Relaxed surfaces of PrNiSi2 (Cmcm)

Miller indices refer to the conventional cell with roughly a = 4.2 Å, b = 16.6 Å, c = 4.1 Å. A slab's termination, or an adsorbate's site, needn't be the most stable one. Unless it was free, the lattice is the bulk crystal's, which may come from another functional.

A (001) slab with S added as an adsorbate (Ni12Pr12SSi24), relaxed in r2SCAN with the first 24 atoms held:
49
Lattice="8.3469 0 0 2.0867 8.2325 0 0 0 25.7232" pbc="T T F"
Si 4.173 4.086 6.505
Si 8.347 4.086 6.505
Pr 2.087 6.435 6.469
Pr 6.26 6.435 6.469
Si 2.087 0.611 6.563
Si 6.26 0.611 6.563
Ni 2.087 2.97 6.593
Ni 6.26 2.97 6.593
Pr 4.173 1.737 8.533
Pr 8.347 1.737 8.533
Si 2.087 4.128 8.529
Si 6.26 4.128 8.529
Si 4.173 7.549 8.538
Si 8.347 7.549 8.538
Ni 4.173 5.241 8.555
Ni 8.347 5.241 8.555
Si 2.087 0.667 10.599
Si 6.26 0.667 10.599
Ni 2.087 2.994 10.56
Ni 6.26 2.994 10.56
Si 4.173 4.122 10.606
Si 8.347 4.122 10.606
Pr 2.087 6.452 10.597
Pr 6.26 6.452 10.597
Pr 4.171 1.774 12.628
Pr 8.348 1.766 12.621
Si 2.085 4.105 12.601
Si 6.266 4.093 12.623
Si 4.171 7.565 12.616
Si 8.349 7.56 12.65
Ni 4.176 5.232 12.663
Ni 8.347 5.239 12.655
Ni 2.09 2.988 14.644
Si 8.345 4.078 14.647
Pr 6.234 6.486 14.647
Si 2.085 0.679 14.676
Si 6.261 0.683 14.69
Ni 6.256 2.974 14.688
Si 4.174 4.099 14.691
Pr 2.112 6.471 14.659
Ni 8.348 5.17 16.631
Ni 4.165 5.271 16.635
Si 8.344 7.431 16.629
Si 2.105 4.14 16.699
Si 6.234 4.204 16.675
Si 4.174 7.62 16.658
Pr 4.191 1.788 16.81
Pr 8.326 1.799 16.802
S 6.264 0.484 18.332

A (001) slab with S added as an adsorbate (Ni12Pr12SSi24), relaxed in r2SCAN with the first 24 atoms held:
49
Lattice="8.3469 0 0 2.0867 8.2325 0 0 0 25.7232" pbc="T T F"
Si 4.173 4.086 6.505
Si 8.347 4.086 6.505
Pr 2.087 6.435 6.469
Pr 6.26 6.435 6.469
Si 2.087 0.611 6.563
Si 6.26 0.611 6.563
Ni 2.087 2.97 6.593
Ni 6.26 2.97 6.593
Pr 4.173 1.737 8.533
Pr 8.347 1.737 8.533
Si 2.087 4.128 8.529
Si 6.26 4.128 8.529
Si 4.173 7.549 8.538
Si 8.347 7.549 8.538
Ni 4.173 5.241 8.555
Ni 8.347 5.241 8.555
Si 2.087 0.667 10.599
Si 6.26 0.667 10.599
Ni 2.087 2.994 10.56
Ni 6.26 2.994 10.56
Si 4.173 4.122 10.606
Si 8.347 4.122 10.606
Pr 2.087 6.452 10.597
Pr 6.26 6.452 10.597
Pr 4.168 1.775 12.63
Pr 8.351 1.78 12.631
Si 2.089 4.112 12.62
Si 6.259 4.104 12.607
Si 4.168 7.573 12.619
Si 8.35 7.562 12.624
Ni 4.175 5.246 12.656
Ni 8.347 5.238 12.661
Ni 6.258 2.958 14.635
Si 2.079 0.699 14.708
Si 6.262 0.672 14.68
Ni 2.083 3.028 14.709
Si 4.211 4.08 14.666
Si 8.302 4.081 14.685
Pr 2.082 6.488 14.7
Pr 6.262 6.509 14.656
Si 6.269 4.147 16.644
Ni 4.196 5.27 16.574
Ni 8.319 5.299 16.586
Si 4.185 7.584 16.638
Si 8.332 7.635 16.671
Pr 4.131 1.805 16.832
Pr 8.382 1.803 16.833
Si 2.074 4.284 16.764
S 2.084 2.969 18.482
